Relaxed crystal structures

LiDyO2 (Pnma), relaxed in r2SCAN:
{"group": "Pnma", "cell": {"a": 11.151, "b": 3.365, "c": 5.273}, "sites": [["Li", "4c", 0.0664, 0.25, 0.0968], ["Dy", "4c", 0.3595, 0.25, 0.0463], ["O", "4c", 0.0266, 0.25, 0.7422], ["O", "4c", 0.2053, 0.25, 0.3068]]}
